Relaxed structures: CdHg4Se4Te

Films of CdHg4Se4Te with (100) faces were cut to different thicknesses. Each has the bulk's composition, and bare surfaces. Indices refer to the conventional cell of the ordered crystal (I-4m2). The in-plane lattice was held at the bulk's, and all atoms relaxed.

The (100) surface of CdHg4Se4Te (I-4m2), 4.4 Å film, relaxed in r2SCAN (VASP):
20
Lattice="4.4419 0 0 0 31.0823 0 0 0 15.2029" pbc="T T F"
Te 0 7.973 6.059
Se 0 14.227 6.256
Se 0 20.415 6.3
Se 0 26.705 6.326
Se 0 1.734 6.384
Hg 2.221 9.211 7.176
Cd 2.221 15.277 7.178
Hg 2.221 2.829 7.305
Hg 2.221 21.479 7.287
Hg 2.221 27.792 7.267
Hg 0 5.938 7.916
Hg 0 12.251 7.936
Hg 0 18.37 7.898
Hg 0 24.752 8.027
Cd 0 30.818 8.025
Se 2.221 17.275 8.819
Se 2.221 4.874 8.903
Se 2.221 11.164 8.877
Se 2.221 29.768 8.947
Te 2.221 23.514 9.144

The (100) surface of CdHg4Se4Te (I-4m2), 4.4 Å film, relaxed in PBEsol (Quantum ESPRESSO):
20
Lattice="4.4044 0 0 0 30.8367 0 0 0 15.2029" pbc="T T F"
Te 0 7.906 6.064
Se 0 14.111 6.26
Se 0 20.247 6.308
Se 0 26.497 6.329
Se 0 1.719 6.383
Hg 2.202 9.15 7.177
Cd 2.202 15.162 7.18
Hg 2.202 2.804 7.3
Hg 2.202 21.301 7.282
Hg 2.202 27.578 7.26
Hg 0 5.883 7.921
Hg 0 12.16 7.943
Hg 0 18.222 7.903
Hg 0 24.568 8.025
Cd 0 30.58 8.023
Se 2.202 17.138 8.819
Se 2.202 4.829 8.894
Se 2.202 11.078 8.874
Se 2.202 29.53 8.942
Te 2.202 23.324 9.139

The (100) surface of CdHg4Se4Te (I-4m2), 6.6 Å film, relaxed in r2SCAN (VASP):
30
Lattice="4.4419 0 0 0 31.0823 0 0 0 17.4058" pbc="T T F"
Te 0 7.791 6.177
Se 0 14.019 6.31
Se 0 19.998 6.325
Se 0 1.592 6.377
Se 0 26.57 6.363
Cd 2.221 15.242 6.919
Hg 2.221 21.268 6.925
Hg 2.221 2.834 7.005
Hg 2.221 9.227 6.962
Hg 2.221 27.813 6.977
Cd 0 0.297 8.703
Se 2.221 4.866 8.703
Hg 0 6.529 8.703
Se 2.221 11.201 8.703
Hg 0 12.838 8.703
Se 2.221 17.17 8.703
Hg 0 18.793 8.703
Te 2.221 23.433 8.703
Hg 0 25.264 8.703
Se 2.221 29.825 8.703
Hg 2.221 2.834 10.401
Hg 2.221 9.227 10.444
Hg 2.221 27.813 10.429
Cd 2.221 15.242 10.486
Hg 2.221 21.268 10.481
Se 0 1.592 11.029
Se 0 26.57 11.043
Se 0 14.019 11.096
Se 0 19.998 11.081
Te 0 7.791 11.229

The (100) surface of CdHg4Se4Te (I-4m2), 6.6 Å film, relaxed in PBEsol (Quantum ESPRESSO):
30
Lattice="4.4044 0 0 0 30.8367 0 0 0 17.4058" pbc="T T F"
Te 0 7.723 6.197
Se 0 13.904 6.327
Se 0 19.842 6.343
Se 0 1.576 6.389
Se 0 26.36 6.38
Hg 2.202 21.099 6.943
Hg 2.202 2.805 7.028
Hg 2.202 9.159 6.994
Cd 2.202 15.118 6.955
Hg 2.202 27.592 7.002
Cd 0 0.3 8.703
Se 2.202 4.829 8.703
Hg 0 6.453 8.703
Se 2.202 11.127 8.703
Hg 0 12.735 8.703
Se 2.202 17.052 8.703
Hg 0 18.647 8.703
Te 2.202 23.259 8.703
Hg 0 25.07 8.703
Se 2.202 29.597 8.703
Hg 2.202 2.805 10.378
Hg 2.202 9.159 10.412
Hg 2.202 27.592 10.404
Cd 2.202 15.118 10.451
Hg 2.202 21.099 10.462
Se 0 1.576 11.017
Se 0 26.36 11.026
Se 0 13.904 11.079
Se 0 19.842 11.063
Te 0 7.723 11.209

The (100) surface of CdHg4Se4Te (I-4m2), 8.8 Å film, relaxed in r2SCAN (VASP):
40
Lattice="4.4419 0 0 0 31.0823 0 0 0 19.6087" pbc="T T F"
Se 0 26.779 6.114
Te 0 7.959 6.195
Se 0 20.075 6.235
Se 0 1.678 6.279
Se 0 14.087 6.396
Hg 2.221 21.284 7.03
Hg 2.221 27.867 7.047
Hg 2.221 2.781 7.135
Cd 2.221 15.175 7.249
Hg 2.221 9.215 7.321
Hg 0 24.932 7.932
Hg 0 6.11 8.233
Cd 0 0.095 8.378
Hg 0 12.438 8.432
Hg 0 18.589 8.375
Te 2.221 23.437 8.748
Se 2.221 29.766 8.82
Se 2.221 4.742 8.89
Se 2.221 17.178 8.928
Se 2.221 11.096 9.101
Se 0 26.637 10.507
Se 0 1.637 10.681
Se 0 20.283 10.718
Se 0 14.224 10.788
Te 0 7.896 10.861
Hg 2.221 3.048 11.234
Cd 2.221 15.636 11.231
Hg 2.221 27.979 11.177
Hg 2.221 21.652 11.376
Hg 2.221 9.391 11.677
Hg 0 24.756 12.287
Cd 0 30.716 12.36
Hg 0 18.322 12.474
Hg 0 5.743 12.579
Hg 0 12.326 12.562
Se 2.221 29.628 13.213
Se 2.221 17.219 13.33
Se 2.221 4.534 13.373
Te 2.221 23.5 13.414
Se 2.221 11.238 13.495

The (100) surface of CdHg4Se4Te (I-4m2), 8.8 Å film, relaxed in PBEsol (Quantum ESPRESSO):
40
Lattice="4.4044 0 0 0 30.8367 0 0 0 19.6087" pbc="T T F"
Te 0 7.869 6.228
Se 0 26.537 6.162
Se 0 1.646 6.308
Se 0 19.893 6.26
Se 0 13.952 6.432
Hg 2.202 21.094 7.017
Hg 2.202 27.636 7.052
Hg 2.202 2.747 7.151
Hg 2.202 9.139 7.328
Cd 2.202 15.055 7.264
Hg 0 24.797 8.072
Cd 0 0.111 8.42
Hg 0 6.116 8.353
Hg 0 18.484 8.447
Hg 0 12.382 8.511
Te 2.202 23.225 8.758
Se 2.202 29.524 8.818
Se 2.202 4.694 8.889
Se 2.202 17.047 8.923
Se 2.202 11.001 9.106
Se 0 26.419 10.503
Se 0 1.629 10.686
Se 0 20.113 10.719
Se 0 14.105 10.79
Te 0 7.806 10.851
Hg 2.202 27.801 11.097
Hg 2.202 3.066 11.162
Cd 2.202 15.529 11.189
Hg 2.202 21.534 11.256
Hg 2.202 9.378 11.537
Hg 0 24.558 12.28
Cd 0 30.474 12.345
Hg 0 18.166 12.457
Hg 0 5.676 12.592
Hg 0 12.217 12.557
Se 2.202 29.37 13.177
Se 2.202 4.475 13.349
Se 2.202 17.064 13.301
Se 2.202 11.118 13.447
Te 2.202 23.287 13.38
